Relaxed structures from a DFT study of O on N's site in a stack of monoclinic HfO2(010) between TiN(001) electrodes

They can include metastable forms and reference structures, such as a clean host or a free molecule. Learned potentials proposed many of the starting structures, and made any amorphous part.

A periodic cell (Hf56N59O113Ti60), relaxed in r2SCAN:
288
Lattice="10.59 0 0 3.6134 10.0883 0 0.1023 0.1834 29.9502" pbc="T T T"
Ti 3.293 1.37 0.028
Ti 8.028 4.886 0.029
N 5.956 5.287 0.022
Ti 3.887 5.79 0.001
N 12.419 6.142 0.023
Ti 6.278 7.395 0.024
Ti 8.646 9.081 0.013
N 6.577 9.464 0.018
N 9.412 0.232 0.064
Ti 7.373 0.645 0.052
N 5.307 1.075 0.075
Ti 9.697 2.345 0.072
Ti 5.707 3.162 0.059
Ti 1.475 4.098 0.067
N 10.709 8.653 0.067
Ti 4.477 9.825 0.07
Ti 12.695 8.235 0.163
N 7.375 0.667 2.139
N 3.265 1.493 2.088
Ti 1.209 1.913 2.094
N 9.744 2.356 2.119
Ti 7.693 2.78 2.124
N 5.637 3.184 2.111
Ti 3.582 3.615 2.068
N 1.522 4.019 2.113
Ti 10.064 4.465 2.112
N 8.004 4.872 2.106
Ti 5.952 5.292 2.11
N 3.894 5.703 2.097
Ti 12.417 6.109 2.14
N 10.369 6.552 2.126
Ti 8.315 6.968 2.109
N 6.268 7.376 2.103
Ti 4.221 7.786 2.093
N 12.735 8.228 2.13
N 8.621 9.065 2.132
Ti 6.583 9.471 2.126
N 4.511 9.899 2.117
Ti 9.425 0.264 2.151
Ti 5.315 1.07 2.164
Ti 10.655 8.645 2.167
N 9.434 0.243 4.234
N 5.321 1.085 4.248
Ti 3.259 1.506 4.221
N 1.21 1.923 4.199
Ti 9.748 2.35 4.226
N 7.689 2.771 4.237
Ti 5.63 3.2 4.207
N 3.578 3.601 4.215
Ti 1.523 4.027 4.211
N 10.058 4.45 4.245
Ti 8.005 4.867 4.242
N 5.947 5.282 4.229
Ti 3.895 5.695 4.237
N 12.426 6.124 4.246
N 8.316 6.962 4.247
Ti 6.258 7.374 4.243
N 4.204 7.798 4.211
Ti 12.738 8.227 4.245
N 6.567 9.482 4.239
Ti 4.512 9.899 4.215
Ti 7.385 0.67 4.267
Ti 10.365 6.546 4.27
N 10.68 8.651 4.268
Ti 8.626 9.05 4.264
Ti 9.438 0.249 6.33
Ti 5.324 1.1 6.302
N 3.268 1.497 6.333
Ti 1.225 1.935 6.285
N 9.746 2.347 6.322
Ti 7.664 2.771 6.347
Ti 3.58 3.586 6.343
N 1.527 4.024 6.335
N 3.891 5.696 6.336
N 6.256 7.372 6.334
Ti 4.205 7.792 6.319
N 12.741 8.234 6.333
N 8.624 9.077 6.349
N 4.515 9.905 6.315
N 7.379 0.672 6.37
N 5.624 3.177 6.392
Ti 10.057 4.449 6.391
N 7.995 4.861 6.354
Ti 5.938 5.256 6.35
Ti 12.424 6.126 6.365
N 10.372 6.546 6.355
Ti 8.324 6.967 6.4
Ti 10.669 8.655 6.402
Ti 6.579 9.485 6.364
Ti 7.485 0.772 8.421
O 5.33 1.071 8.426
Ti 3.167 1.554 8.391
N 1.228 1.927 8.379
Ti 9.809 2.301 8.375
Ti 1.549 3.996 8.395
Ti 7.948 4.789 8.409
Ti 3.895 5.679 8.4
Ti 10.412 6.531 8.387
Ti 6.186 7.319 8.383
N 4.202 7.803 8.397
Ti 12.81 8.274 8.375
Ti 8.599 9.049 8.372
Ti 4.487 9.923 8.371
N 9.46 0.252 8.493
N 7.66 2.77 8.455
N 3.545 3.578 8.48
N 6.572 9.463 8.53
Ti 5.582 3.253 8.612
N 10.053 4.439 8.582
N 5.928 5.255 8.58
N 12.435 6.164 8.558
N 8.34 6.96 8.552
N 10.666 8.698 8.56
O 3.236 1.327 10.426
O 7.705 0.643 10.549
O 9.928 2.258 10.481
O 3.851 5.641 10.503
O 6.38 7.313 10.508
O 4.513 9.9 10.462
O 5.238 3.343 10.616
O 12.104 4.24 10.61
O 7.98 4.923 10.6
O 12.652 8.35 10.568
O 10.442 6.576 10.69
Hf 8.337 6.9 10.718
Hf 10.65 8.945 10.711
O 8.583 8.986 10.7
Hf 6.421 9.491 10.739
Hf 10.006 4.158 10.767
Hf 12.629 6.304 10.863
Hf 9.701 0.34 11.158
Hf 5.714 5.237 11.267
Hf 3.22 3.047 11.366
O 5.269 6.661 12.618
O 1.683 2.654 12.698
O 9.712 4.203 12.805
O 4.125 4.267 12.824
O 10.99 9.007 12.793
O 6.297 9.338 12.816
O 9.324 1.393 12.923
O 4.2 1.712 12.876
O 6.759 4.281 12.893
O 12.579 6.165 12.86
O 8.524 6.821 12.862
O 3.343 9.114 12.858
Hf 4.816 8.07 13.784
Hf 10.736 2.722 13.85
Hf 5.445 3.022 13.87
Hf 9.908 7.827 13.997
Hf 8.243 5.019 14.127
Hf 3.751 0.28 14.246
Hf 2.901 5.185 14.303
Hf 12.701 9.965 14.289
O 5.568 1.188 14.882
O 9.984 6.116 14.929
O 10.757 1.037 14.987
O 4.488 6.271 15.021
O 1.505 3.811 15.222
O 8.593 8.844 15.152
O 6.834 3.764 15.349
O 5.99 8.874 15.35
O 4.213 3.726 15.391
O 9.437 3.711 15.372
O 11.251 8.743 15.382
O 3.327 8.723 15.468
O 7.297 6.255 15.583
O 8.177 1.141 15.714
O 2.822 1.25 15.675
O 12.573 6.207 15.813
Hf 6.465 0.152 16.39
Hf 10.887 5.112 16.434
Hf 5.594 5.198 16.376
Hf 4.731 10.162 16.474
Hf 8.172 2.879 16.843
Hf 7.322 7.918 16.807
Hf 2.877 2.918 16.873
Hf 12.624 7.905 16.918
O 6.441 1.835 17.517
O 1.153 1.852 17.514
O 5.636 6.9 17.513
O 10.87 6.857 17.545
O 8.756 9.298 17.778
O 4.312 4.3 17.882
O 9.598 4.26 17.893
O 3.469 9.324 17.945
O 1.664 4.28 17.958
O 6.953 4.291 17.959
O 6.13 9.329 17.962
O 11.397 9.324 17.995
O 3.802 1.845 18.314
O 9.073 1.826 18.35
O 8.24 6.869 18.308
O 2.961 6.873 18.382
Hf 5.544 2.917 19.005
Hf 10.813 2.888 19.018
Hf 4.698 7.927 19.035
Hf 9.96 7.933 18.996
Hf 8.237 5.126 19.441
Hf 7.4 10.198 19.426
Hf 2.961 5.137 19.462
Hf 12.676 10.191 19.459
O 5.534 1.162 20.097
O 10.809 1.157 20.092
O 4.698 6.184 20.102
O 9.966 6.203 20.113
O 6.831 3.743 20.475
O 1.531 3.758 20.459
O 5.961 8.818 20.462
O 8.606 8.816 20.53
O 11.247 8.797 20.5
O 9.464 3.74 20.556
O 4.188 3.753 20.572
O 3.32 8.802 20.566
O 2.886 1.154 20.904
O 7.306 6.204 20.889
O 12.65 6.202 20.948
O 8.169 1.15 20.973
Hf 1.123 0.153 21.591
Hf 5.621 5.14 21.608
Hf 10.898 5.147 21.575
Hf 10.041 10.217 21.612
Hf 2.903 2.851 22.049
Hf 7.316 7.919 21.995
Hf 12.629 7.943 22.031
Hf 8.231 2.858 22.113
O 1.162 1.87 22.682
O 10.932 6.837 22.744
O 5.582 6.888 22.701
O 6.464 1.802 22.822
O 9.613 4.349 23.028
O 1.753 4.264 23.096
O 4.323 4.286 23.108
O 6.948 4.252 23.104
O 6.128 9.344 23.072
O 8.733 9.345 23.083
O 11.409 9.311 23.122
O 3.45 9.404 23.055
O 8.254 6.864 23.43
O 9.276 1.834 23.545
O 3.742 1.834 23.604
O 2.954 6.968 23.589
Hf 10.886 3.053 24.213
Hf 9.944 7.908 24.168
Hf 4.711 8.111 24.166
Hf 5.468 2.904 24.275
Hf 3.005 5.216 24.55
Hf 8.175 5.156 24.599
Hf 7.345 10.075 24.632
Hf 12.621 10.11 24.656
O 5.202 1.25 25.528
O 11.863 4.8 25.462
O 4.731 6.556 25.526
O 0.907 1.837 25.636
O 9.374 3.781 25.627
O 6.799 3.917 25.606
O 9.621 6.353 25.579
O 8.56 8.72 25.593
O 11.152 8.882 25.571
O 5.867 9.067 25.614
O 4.139 3.959 25.72
O 3.301 8.866 25.692
O 7.977 1.351 25.767
Hf 10.004 10.15 26.627
Hf 6.032 5.431 26.918
Hf 10.525 4.861 27.05
Hf 7.912 2.861 27.222
Hf 8.493 7.27 27.238
Hf 4.558 8.122 27.23
Hf 1.161 1.822 27.626
O 8.128 5.063 27.73
O 3.186 1.81 27.799
Hf 3.717 3.739 27.777
O 4.119 5.92 27.848
O 6.433 7.359 27.752
O 9.877 2.796 27.883
O 5.835 3.511 27.889
O 1.641 4.031 27.88
O 10.384 6.651 27.929
O 4.5 9.984 27.936
O 8.905 9.157 27.985
O 7.331 1.077 28.06
N 4.28 7.987 29.754
N 1.287 2.059 29.892
N 7.806 2.969 29.899
N 3.688 3.782 29.891
N 10.164 4.647 29.941
Ti 10.498 6.749 29.947
N 8.417 7.152 29.871
